Relaxed structures from a DFT study of these cases:
- N on O's site with added H near the interface of amorphous Al2O3 on amorphous InGaZnO4
- N on O's site near the interface of amorphous Al2O3 on amorphous InGaZnO4

They can include metastable forms and reference structures, such as a clean host or a free molecule. Learned potentials proposed many of the starting structures, and made any amorphous part.

A periodic cell (Al52Ga20In20NO157Zn20, charge +1), relaxed in HSE06:
270
Lattice="11 0 0 0 11 0 0 0 25.6374" pbc="T T T"
O 7.566 9.371 0.185
O 0.335 10.021 0.228
In 2.433 3.879 0.433
O 5.671 7.065 0.534
Zn 3.44 0.589 0.706
Zn 6.595 10.833 0.834
Ga 5.54 5.193 1.029
In 3.607 7.51 1.021
In 9.442 9.11 1.028
O 5.756 3.152 1.103
O 1.472 7.793 1.107
O 9.066 4.238 1.241
O 3.708 5.361 1.181
In 0.108 6.234 1.357
Zn 10.678 3.113 1.5
O 10.871 1.205 1.561
O 3.368 9.836 1.566
O 2.917 2.221 1.684
Zn 1.492 9.642 1.823
O 0.843 4.452 2.291
O 5.684 0.295 2.424
N 9.672 7.491 2.443
O 8.294 7.072 2.466
O 8.744 10.495 2.49
Ga 5.907 2.135 2.582
Zn 8.246 5.15 2.804
O 6.239 5.368 2.82
Ga 10.303 0.287 3.026
O 4.382 7.685 3.009
O 7.505 1.909 3.421
O 0.396 9.758 3.438
Ga 2.858 2.06 3.496
In 4.25 9.858 3.491
O 1.113 6.763 3.695
O 4.674 2.631 3.897
Ga 1.355 4.895 4.02
In 6.279 7.327 4.036
Ga 10.703 7.966 3.982
O 2.88 0.356 4.1
Zn 4.983 4.697 4.139
In 7.37 10.854 4.109
Zn 2.986 7.117 4.245
O 9.246 4.476 4.326
O 6.03 9.348 4.412
O 10.305 1.315 4.529
Zn 8.786 2.647 4.534
O 1.717 3.036 4.532
O 3.196 5.195 4.621
Zn 1.593 10.184 4.992
O 2.99 8.851 5.092
O 7.856 6.956 5.287
Ga 5.521 2.4 5.631
O 6.207 4.108 5.578
O 8.677 10.087 5.578
O 6.57 0.953 5.835
Zn 0.141 3.04 5.805
O 10.676 8.212 5.776
O 0.823 4.978 5.908
O 5.096 6.816 5.996
In 8.315 5.101 6.054
In 9.844 0.491 6.471
In 2.724 4.103 6.455
O 3.972 2.316 6.636
O 9.348 2.634 6.57
In 8.699 8.272 6.681
Zn 0.335 6.629 6.764
In 4.037 8.342 6.837
O 0.913 10.785 6.756
Zn 2.577 0.994 7.207
O 4.265 10.431 7.256
O 1.33 2.655 7.359
Zn 5.65 5.488 7.375
O 9.5 6.361 7.468
O 1.801 7.728 7.603
In 6.433 10.872 7.613
O 7.44 4.536 7.849
O 7.129 8.91 7.915
Ga 0.895 9.321 7.93
O 4.031 4.513 8.009
O 8.532 0.5 8.129
In 8.102 2.61 8.4
O 6.099 1.915 8.571
Ga 4.414 2.746 8.594
O 10.199 9.107 8.665
O 4.248 8.356 8.966
O 3.331 1.204 9.116
Zn 8.608 5.549 9.065
Ga 3.942 10.254 9.121
In 0.379 3.079 9.167
O 5.943 6.181 9.293
O 2.05 9.803 9.346
Zn 2.364 7.603 9.534
O 9.47 3.756 9.555
O 0.044 1.103 9.658
In 6.311 8.202 9.693
O 5.699 10.445 9.805
In 9.407 10.941 9.976
O 1.891 3.985 10.111
Ga 10.065 7.926 10.164
Zn 1.746 0.465 10.261
O 8.407 7.077 10.267
O 4.625 3.453 10.405
Ga 4.784 5.324 10.403
O 0.58 6.961 10.4
Zn 6.161 1.273 10.533
O 8.103 1.492 10.574
O 3.288 6.459 10.787
Ga 3.016 3.034 11.308
O 9.808 9.401 11.319
In 1.348 5.418 11.65
O 2.229 1.46 11.789
In 9.157 2.805 11.763
O 5.914 8.531 11.946
O 3.389 9.383 11.902
Zn 7.604 6.291 11.993
Ga 4.261 7.558 12.015
O 10.949 3.733 12.101
O 5.508 5.973 12.059
O 5.266 1.269 12.233
O 8.154 4.521 12.409
Zn 5.003 10.377 12.399
O 2.925 4.293 12.598
O 10.173 1.161 12.853
Ga 0.998 1.302 13.145
Ga 9.818 8.937 13.11
O 8.312 7.776 13.216
O 0.562 8.258 13.447
Ga 2.293 9.116 13.374
Zn 4.431 4.969 13.487
O 3.294 7.34 13.534
Ga 5.959 2.055 13.708
O 0.616 5.589 13.659
O 7.817 2.196 13.79
Ga 6.703 8.458 13.772
Al 10.996 3.985 13.863
O 5.915 3.852 14.041
O 1.526 10.755 13.964
Al 7.781 4.075 14.078
O 6.247 10.206 14.068
O 1.034 2.661 14.352
O 9.5 9.932 14.596
Al 0.658 6.958 14.676
In 9.306 1.053 14.826
O 9.499 3.872 14.833
O 7.486 5.586 15.052
O 3.101 9.22 15.133
O 5.765 7.622 15.223
O 5.328 1.46 15.38
O 4.165 5.704 15.393
Al 3.666 7.505 15.351
O 10.21 7.217 15.617
Al 1.943 10.423 15.711
Al 6.18 10.932 15.673
O 1.995 6.749 15.753
O 3.08 3.405 15.878
Al 5.861 5.679 15.862
Al 9.837 8.957 16.048
Al 1.398 2.542 16.126
Al 2.503 5.054 16.143
Al 8.649 6.479 16.085
O 7.82 0.284 16.232
O 2.222 1.004 16.322
O 10.537 1.883 16.415
Al 4.599 2.749 16.441
O 0.711 4.269 16.433
O 8.207 8.241 16.377
O 0.453 9.649 16.41
Al 9.862 3.58 16.681
O 5.761 4.084 16.805
O 5.533 9.758 16.8
Al 6.523 8.226 16.929
O 8.087 2.765 17.207
O 8.925 5.117 17.208
O 3.979 7.678 17.295
O 6.672 6.397 17.369
Al 7.311 4.264 17.628
O 2.707 10.146 17.688
Al 7.899 1.126 17.783
Al 4.191 9.323 17.847
O 4.272 1.885 17.929
O 2.607 5.231 17.902
O 1.526 2.53 18.126
Al 0.968 9.557 18.126
Al 2.606 1.023 18.165
Al 2.77 6.893 18.354
O 10.265 3.47 18.549
Al 1.132 4.321 18.491
O 1.379 7.918 18.578
O 10.194 9.061 18.608
O 6.484 0.515 18.673
Al 10.886 1.788 18.722
O 6.763 8.496 18.71
O 9.326 0.792 18.758
O 0.854 0.188 18.867
O 0.09 5.721 18.896
Al 7.213 6.783 19.129
O 7.466 4.673 19.337
Al 9.455 5.013 19.26
Al 10.69 7.404 19.289
O 8.934 6.793 19.364
Al 5.066 1.434 19.457
O 4.571 9.33 19.622
Al 9.484 10.287 19.664
Al 6.39 9.944 19.794
O 3.353 0.787 19.897
O 3.509 6.758 19.954
O 1.863 4.273 20.279
O 5.966 6.365 20.319
O 5.905 2.775 20.398
O 0.426 1.904 20.509
O 7.997 10.161 20.518
Al 6.101 4.599 20.711
Al 4.878 7.744 20.735
Al 0.956 0.19 20.75
O 2.001 9.719 20.822
O 5.581 0.302 20.926
O 9.738 4.689 21.028
Al 2.963 5.461 21.003
O 0.1 7.432 21.01
Al 3.708 10.336 20.994
O 10.42 10.375 21.105
Al 1.333 3.038 21.429
O 6.237 8.738 21.445
O 4.369 4.534 21.604
Al 6.483 1.664 21.711
Al 0.146 5.752 21.826
Al 1.639 8.159 21.755
O 3.663 8.4 21.95
O 1.93 6.344 22.114
Al 7.631 9.531 22.114
O 8.171 2.154 22.159
Al 8.724 3.901 22.222
O 7.138 4.739 22.219
O 2.712 2.399 22.392
O 1.004 0.407 22.566
O 0.632 4.072 22.623
O 3.843 10.912 22.805
Al 4.116 3.321 22.872
Al 10.623 10.199 22.87
O 9.083 9.02 22.972
O 7.07 0.015 23.107
O 5.558 2.286 23.108
Al 2.454 0.881 23.309
O 10.2 6.015 23.292
O 0.769 8.833 23.269
O 5.074 6.512 23.395
Al 6.57 5.741 23.576
Al 4.153 7.946 23.571
Al 8.373 1.226 23.708
Al 5.342 10.784 23.733
Al 9.402 7.452 23.782
O 9.229 3.757 23.941
O 9.905 0.455 24.118
O 7.671 7.052 24.131
Al 10.961 4.29 24.215
O 5.415 9.084 24.227
O 3.985 3.382 24.641
O 2.858 8.077 24.719
O 2.071 0.781 24.984
Al 5.607 2.532 25.007
O 6.566 4.62 24.991
Al 1.065 8.433 25.008
O 7.495 1.982 25.072
Al 6.599 8.088 25.13
O 0.357 2.769 25.236
O 5.186 0.719 25.254
O 0.947 5.246 25.34
O 10.3 7.736 25.27
Al 0.307 0.9 25.42
Ga 8.14 3.702 25.435

A periodic cell (Al52Ga20In20NO157Zn20, charge +1), relaxed in HSE06:
270
Lattice="11 0 0 0 11 0 0 0 25.6374" pbc="T T T"
O 7.606 9.49 0.19
O 0.36 10.034 0.282
In 2.483 3.937 0.475
Zn 3.414 0.587 0.703
O 5.78 7.116 0.655
Zn 6.678 0.012 0.794
O 5.721 3.142 1.098
Ga 5.611 5.195 1.078
In 3.651 7.531 1.05
O 1.498 7.787 1.106
In 9.469 9.153 1.056
O 9.132 4.237 1.25
O 3.782 5.404 1.176
In 0.069 6.24 1.29
Zn 10.746 3.104 1.543
O 3.429 9.84 1.585
O 10.92 1.199 1.655
O 2.907 2.22 1.655
Zn 1.535 9.616 1.876
O 8.331 7.383 2.193
O 0.891 4.51 2.251
N 9.759 7.515 2.438
O 5.928 0.288 2.548
Ga 5.96 2.187 2.617
O 8.873 10.471 2.654
O 6.393 5.3 2.841
Zn 8.16 4.295 2.964
O 4.522 7.685 3.018
Ga 10.413 0.34 3.188
O 7.67 2.332 3.189
Ga 2.892 2.055 3.476
In 6.683 7.371 3.539
O 0.503 9.781 3.516
In 4.359 9.846 3.491
O 1.24 6.842 3.703
O 4.677 2.603 3.865
Ga 1.448 4.954 3.962
Ga 10.772 7.959 3.98
O 2.952 0.331 4.065
In 7.475 10.764 4.142
O 1.717 3.048 4.443
Zn 3.106 7.157 4.355
Zn 5.174 5.059 4.465
O 6.128 9.236 4.511
O 9.259 4.176 4.594
O 3.254 5.214 4.622
O 10.191 1.272 4.733
Zn 8.38 2.411 5.032
Zn 1.777 10.095 5.042
O 8.009 7.021 5.111
O 3.282 8.866 5.197
Zn 10.919 3.124 5.548
O 6.38 3.949 5.515
O 6.781 1.14 5.642
Ga 5.434 2.377 5.565
O 0.794 4.978 5.787
O 10.697 8.224 5.76
O 8.54 10.226 5.942
In 8.184 5.186 6.048
O 5.325 6.529 5.97
In 2.65 4.074 6.381
In 4.973 8.463 6.521
O 3.912 2.262 6.556
Zn 0.265 6.543 6.743
In 8.779 8.25 6.7
In 9.997 0.475 6.82
O 1.004 10.688 6.762
O 9.368 2.516 6.873
O 4.779 10.483 7.123
Zn 2.388 1.089 7.172
O 1.207 2.681 7.206
O 9.433 6.316 7.438
In 6.803 10.886 7.461
Zn 5.604 5.468 7.594
O 1.673 7.502 7.621
O 6.99 8.732 7.74
O 3.971 4.432 7.942
O 7.396 4.557 7.902
Ga 0.951 9.152 7.905
O 8.566 0.431 8.439
O 6.089 1.866 8.512
In 8.055 2.648 8.546
Ga 4.399 2.686 8.512
O 10.212 8.985 8.528
O 4.383 8.299 8.636
O 3.339 1.131 8.939
Ga 4.071 10.2 8.856
In 0.299 3.082 9.016
Zn 8.589 5.593 9.087
Zn 2.673 7.413 9.223
O 2.207 9.737 9.184
O 0.076 1.042 9.419
O 5.885 6.123 9.447
O 9.477 3.84 9.642
In 6.298 8.184 9.681
O 5.609 10.341 9.969
Zn 1.798 0.381 10.082
O 1.761 3.959 10.076
Ga 10.017 7.96 10.098
O 8.29 7.17 10.229
In 9.466 0.235 10.437
O 4.541 3.379 10.358
O 0.38 6.851 10.429
Zn 6.078 1.267 10.48
Ga 4.731 5.239 10.538
O 7.979 1.735 10.632
O 3.259 6.451 10.742
Ga 2.9 3.016 11.235
O 9.771 9.394 11.305
O 2.155 1.403 11.642
In 1.206 5.399 11.635
In 9.118 3.036 11.766
O 3.347 9.31 11.879
Zn 7.5 6.388 11.99
Ga 4.183 7.507 12.046
O 5.876 8.43 11.997
O 5.235 1.225 12.212
O 5.399 5.912 12.168
Zn 4.992 10.32 12.16
O 10.932 3.725 12.271
O 10.103 1.047 12.47
O 2.867 4.272 12.53
O 8.056 4.64 12.461
Ga 0.898 1.242 12.968
Ga 9.783 8.92 13.091
O 8.27 7.798 13.258
Ga 2.254 9.102 13.341
Zn 4.341 4.862 13.544
O 0.513 8.265 13.453
O 3.199 7.325 13.56
Ga 5.949 1.978 13.68
O 0.643 5.594 13.693
O 7.822 2.19 13.751
Ga 6.645 8.477 13.799
O 1.462 10.746 13.886
O 5.867 3.773 14.059
Al 0.034 4.003 14.073
Al 7.7 4.09 14.1
O 6.247 10.226 14.072
O 0.855 2.443 14.32
O 9.493 9.991 14.557
Al 0.638 6.978 14.679
In 9.267 1.08 14.808
O 9.402 3.852 14.853
O 7.413 5.589 15.09
O 3.041 9.231 15.128
O 5.709 7.627 15.259
O 5.313 1.454 15.383
O 4.099 5.7 15.396
Al 3.598 7.514 15.358
O 10.168 7.243 15.597
Al 1.868 10.438 15.633
Al 6.156 10.929 15.677
O 3.034 3.389 15.806
O 1.94 6.774 15.807
Al 5.792 5.729 15.892
Al 9.795 8.987 16.008
Al 1.358 2.504 16.068
O 0.639 4.242 16.075
Al 2.417 5.038 16.095
Al 8.614 6.5 16.067
O 7.798 0.312 16.239
O 2.185 0.983 16.308
Al 4.573 2.767 16.402
O 8.169 8.267 16.363
O 0.406 9.672 16.395
O 10.472 1.877 16.46
Al 9.788 3.587 16.674
O 5.707 4.119 16.818
O 5.504 9.766 16.82
Al 6.496 8.243 16.948
O 8.045 2.812 17.239
O 8.909 5.157 17.215
O 3.937 7.673 17.3
O 6.64 6.413 17.402
Al 7.264 4.326 17.631
O 2.681 10.158 17.721
Al 7.868 1.159 17.786
Al 4.151 9.321 17.85
O 4.24 1.917 17.907
O 2.487 5.201 17.862
Al 2.584 1.033 18.139
O 1.495 2.572 18.056
Al 0.941 9.575 18.107
Al 2.703 6.874 18.319
O 10.284 3.516 18.516
O 1.341 7.933 18.572
O 10.177 9.09 18.631
O 6.456 0.545 18.678
Al 10.855 1.796 18.661
Al 1.134 4.296 18.652
O 6.749 8.517 18.727
O 0.831 0.214 18.845
O 9.29 0.825 18.771
O 0.099 5.727 18.973
Al 7.2 6.807 19.154
O 7.449 4.713 19.349
Al 9.436 5.04 19.265
Al 10.679 7.435 19.318
Al 5.044 1.482 19.442
O 8.927 6.818 19.375
O 4.547 9.349 19.63
Al 9.461 10.318 19.674
Al 6.367 9.972 19.8
O 3.326 0.84 19.885
O 3.476 6.743 19.918
O 1.909 4.236 20.319
O 5.946 6.395 20.344
O 5.89 2.805 20.413
O 0.429 1.938 20.463
O 7.973 10.188 20.53
Al 0.949 0.216 20.728
Al 6.095 4.631 20.743
Al 4.84 7.769 20.715
O 2.015 9.754 20.845
O 5.543 0.334 20.921
O 9.719 4.694 21.029
Al 2.96 5.481 21.025
O 0.089 7.472 21.039
Al 3.712 10.407 20.977
O 10.414 10.407 21.104
Al 1.328 3.012 21.464
O 6.202 8.769 21.456
O 4.37 4.571 21.632
Al 6.466 1.68 21.723
Al 0.112 5.772 21.845
Al 1.648 8.177 21.776
O 3.641 8.332 21.973
O 1.894 6.335 22.117
Al 7.613 9.54 22.122
O 8.156 2.168 22.175
Al 8.718 3.92 22.244
O 7.138 4.771 22.252
O 2.724 2.408 22.417
O 0.991 0.468 22.542
O 0.598 4.059 22.625
O 3.844 10.905 22.812
Al 4.116 3.352 22.891
Al 10.625 10.227 22.868
O 9.082 9.041 22.964
O 7.052 0.033 23.108
O 5.559 2.316 23.128
Al 2.449 0.878 23.311
O 10.145 6.021 23.291
O 0.789 8.879 23.288
O 5.069 6.482 23.519
Al 6.595 5.765 23.635
Al 4.175 7.936 23.597
Al 8.376 1.228 23.718
Al 9.401 7.481 23.792
Al 5.337 10.774 23.755
O 9.229 3.727 23.958
O 9.905 0.447 24.139
Al 10.97 4.216 24.237
O 7.674 7.103 24.164
O 5.437 9.082 24.255
O 3.982 3.411 24.652
O 2.887 8.111 24.744
O 2.061 0.75 24.978
Al 5.584 2.549 25.019
O 6.621 4.633 25.04
Al 1.093 8.465 25.03
O 7.501 1.946 25.118
Al 6.649 8.148 25.2
O 5.173 0.731 25.269
O 0.329 2.726 25.264
O 0.957 5.218 25.312
O 10.316 7.768 25.272
Al 0.315 0.887 25.475
Ga 8.171 3.676 25.471

A periodic cell (Al52Ga20In20NO157Zn20, net moment 1 μB), relaxed in HSE06:
270
Lattice="11 0 0 0 11 0 0 0 25.6374" pbc="T T T"
O 7.589 9.479 0.186
O 0.259 9.892 0.24
Ga 8.341 3.758 0.277
In 2.635 3.927 0.488
O 5.716 7.205 0.648
Zn 6.931 0.226 0.679
Zn 3.551 0.511 0.667
O 9.072 5.334 1.034
In 0.029 6.066 1.023
Ga 5.709 5.315 1.072
In 3.595 7.521 1.072
O 1.372 7.683 1.113
In 9.393 9.058 1.054
O 5.825 3.215 1.159
O 3.856 5.4 1.281
O 3.064 2.184 1.628
O 9.087 2.712 1.615
Zn 0.003 2.872 1.617
O 3.315 9.779 1.59
O 0.381 0.943 1.727
Zn 1.436 9.621 1.849
O 0.959 4.467 2.149
O 5.775 0.284 2.309
O 8.772 10.61 2.472
Ga 5.79 2.103 2.558
N 9.442 7.611 2.666
O 6.407 5.566 2.858
Zn 8.472 5.818 2.896
Ga 10.352 0.293 3.09
O 4.298 7.69 3.085
Ga 2.843 2.023 3.431
Zn 8.827 2.867 3.523
O 0.405 9.741 3.518
In 4.27 9.874 3.466
O 1.026 6.73 3.705
O 7.143 2.045 3.809
O 4.592 2.68 3.874
Ga 1.343 4.882 3.948
Zn 5.002 4.687 3.977
Ga 10.715 7.999 4.025
O 2.915 0.352 4.124
In 7.385 10.91 4.15
O 1.621 3.008 4.337
O 9.274 4.561 4.258
Zn 2.865 7.121 4.266
In 6.024 7.334 4.313
O 6.028 9.392 4.403
O 10.097 1.465 4.486
O 3.2 5.183 4.544
Zn 1.618 10.199 5.038
O 7.854 6.938 5.142
O 2.963 8.832 5.128
Ga 5.696 2.407 5.5
O 6.162 4.21 5.53
O 8.759 10.068 5.515
Zn 0.12 2.966 5.667
O 10.665 8.149 5.826
O 6.57 0.882 5.947
O 0.853 4.915 5.868
In 8.242 5.023 5.967
O 5.019 6.834 6.123
In 2.786 4.043 6.36
In 9.769 0.549 6.495
O 4.126 2.323 6.575
In 8.673 8.249 6.648
Zn 0.289 6.528 6.747
O 0.829 10.755 6.733
In 3.854 8.299 6.943
O 9.728 2.609 7.039
Zn 2.725 0.945 7.117
O 1.484 2.551 7.179
O 4.149 10.395 7.301
Zn 5.625 5.404 7.384
O 9.418 6.297 7.401
O 1.744 7.687 7.626
In 6.357 10.833 7.685
O 7.426 4.441 7.792
O 7.057 8.839 7.848
Ga 0.807 9.294 7.893
O 3.978 4.498 7.995
O 8.434 0.43 8.156
In 8.081 2.564 8.511
Ga 4.402 2.725 8.55
O 10.122 9.053 8.644
O 6.073 1.899 8.652
In 0.239 3.026 8.81
Zn 8.558 5.509 9.026
O 4.192 8.337 9.039
O 3.32 1.178 9.107
Ga 3.873 10.229 9.193
O 5.903 6.119 9.277
O 1.959 9.772 9.337
O 10.953 1.105 9.554
O 9.435 3.79 9.642
Zn 2.248 7.612 9.595
In 6.282 8.145 9.662
O 5.677 10.402 9.805
O 1.657 3.904 10.017
In 9.356 10.934 9.994
Zn 1.653 0.512 10.134
O 8.322 7.057 10.233
Ga 9.98 7.908 10.153
O 4.506 3.439 10.367
Ga 4.692 5.297 10.369
O 0.481 6.933 10.408
Zn 6.123 1.259 10.559
O 8.078 1.507 10.596
O 3.211 6.43 10.771
Ga 2.858 3.024 11.185
O 9.741 9.378 11.312
In 1.189 5.329 11.61
O 2.171 1.417 11.71
In 9.193 2.846 11.736
O 3.379 9.359 11.856
O 5.439 5.933 12.03
Zn 7.541 6.269 11.976
Ga 4.22 7.517 11.988
O 5.89 8.485 11.954
O 5.246 1.223 12.246
O 10.942 3.697 12.265
O 8.112 4.516 12.402
Zn 4.993 10.334 12.401
O 2.84 4.26 12.514
O 10.13 1.09 12.795
Ga 0.952 1.269 13.067
Ga 9.793 8.937 13.112
O 8.296 7.756 13.215
Ga 2.287 9.111 13.344
Zn 4.352 4.896 13.439
O 0.543 8.278 13.434
O 3.267 7.354 13.524
Ga 5.937 2.038 13.701
O 0.601 5.613 13.655
O 7.787 2.182 13.787
Ga 6.686 8.436 13.765
O 1.541 10.751 13.925
O 5.875 3.84 14.031
Al 0.063 3.996 14.05
Al 7.759 4.053 14.065
O 6.244 10.184 14.074
O 1.021 2.54 14.341
O 9.491 9.934 14.604
Al 0.654 6.981 14.662
In 9.307 1.065 14.791
O 9.451 3.813 14.846
O 7.48 5.573 15.046
O 3.117 9.229 15.118
O 5.751 7.601 15.223
Al 3.652 7.505 15.335
O 5.322 1.447 15.382
O 4.136 5.697 15.355
O 10.207 7.233 15.617
Al 1.956 10.438 15.664
Al 6.188 10.927 15.674
O 3.085 3.405 15.848
Al 5.839 5.679 15.824
O 1.983 6.774 15.756
Al 1.418 2.527 16.09
O 0.679 4.267 16.121
Al 2.462 5.05 16.097
Al 8.644 6.489 16.065
Al 9.839 8.969 16.062
O 7.827 0.315 16.221
O 2.253 1 16.317
Al 4.607 2.759 16.421
O 8.197 8.244 16.372
O 0.475 9.659 16.378
O 10.539 1.872 16.458
Al 9.84 3.575 16.663
O 5.758 4.096 16.782
O 5.541 9.746 16.799
Al 6.517 8.21 16.931
O 8.088 2.807 17.244
O 8.941 5.14 17.202
O 3.971 7.663 17.297
O 6.667 6.384 17.362
Al 7.294 4.319 17.621
O 2.737 10.161 17.699
Al 7.907 1.151 17.773
Al 4.199 9.309 17.848
O 4.304 1.93 17.934
O 2.533 5.214 17.866
Al 2.642 1.053 18.147
O 1.546 2.575 18.065
Al 0.992 9.577 18.086
Al 2.742 6.877 18.336
O 10.33 3.511 18.497
O 6.495 0.534 18.649
Al 10.896 1.788 18.637
Al 1.157 4.305 18.626
O 1.383 7.946 18.573
O 10.198 9.09 18.563
O 9.334 0.81 18.747
O 6.733 8.486 18.715
O 0.876 0.201 18.829
O 0.126 5.747 18.902
Al 7.209 6.777 19.145
Al 9.464 5.047 19.204
O 7.467 4.742 19.33
O 8.947 6.831 19.323
Al 10.7 7.437 19.278
Al 5.127 1.509 19.471
O 4.555 9.348 19.633
Al 9.491 10.302 19.648
Al 6.386 9.963 19.788
O 3.345 0.888 19.888
O 3.476 6.738 19.944
O 1.895 4.237 20.332
O 0.46 1.91 20.438
O 5.964 6.388 20.36
O 5.993 2.802 20.455
O 8.002 10.165 20.497
Al 0.981 0.196 20.712
Al 4.854 7.764 20.738
Al 6.164 4.623 20.791
O 5.577 0.353 20.877
O 9.766 4.707 20.932
O 2.075 9.755 20.851
Al 3.762 10.473 20.94
Al 2.959 5.47 21.048
O 0.107 7.478 21.006
O 10.45 10.373 21.078
Al 1.321 2.99 21.456
O 6.205 8.787 21.452
O 4.385 4.571 21.638
Al 6.608 1.658 21.808
Al 0.059 5.773 21.792
Al 1.669 8.166 21.765
O 3.619 8.225 22.009
O 1.826 6.272 22.137
Al 7.603 9.613 22.124
O 8.27 2.336 22.24
O 7.194 4.845 22.311
Al 8.884 4.19 22.383
O 1.004 0.472 22.524
O 2.7 2.451 22.506
O 0.436 3.957 22.603
O 3.872 10.929 22.748
Al 4.16 3.356 22.906
Al 10.615 10.238 22.86
O 7.006 0.1 22.997
O 9.071 9.067 22.97
O 5.621 2.379 23.122
O 9.793 5.927 23.074
Al 2.471 0.842 23.303
O 0.78 8.864 23.266
O 5.048 6.443 23.626
Al 4.152 7.903 23.636
Al 6.598 5.757 23.717
Al 9.295 7.455 23.739
Al 5.361 10.83 23.716
Al 8.697 1.701 23.854
O 9.994 0.512 24.168
O 9.333 3.523 24.184
O 7.597 7.169 24.178
O 5.366 9.126 24.234
Al 0.131 3.868 24.293
O 4.091 3.469 24.671
O 2.835 8.044 24.773
O 2.141 0.503 24.958
Al 5.723 2.615 25.02
Al 1.047 8.405 25
O 6.742 4.635 25.128
O 1.077 5.064 25.148
O 5.198 0.795 25.21
O 7.512 1.953 25.172
O 10.296 7.643 25.196
Al 6.566 8.222 25.177
O 0.568 2.53 25.329
Al 0.433 0.715 25.495
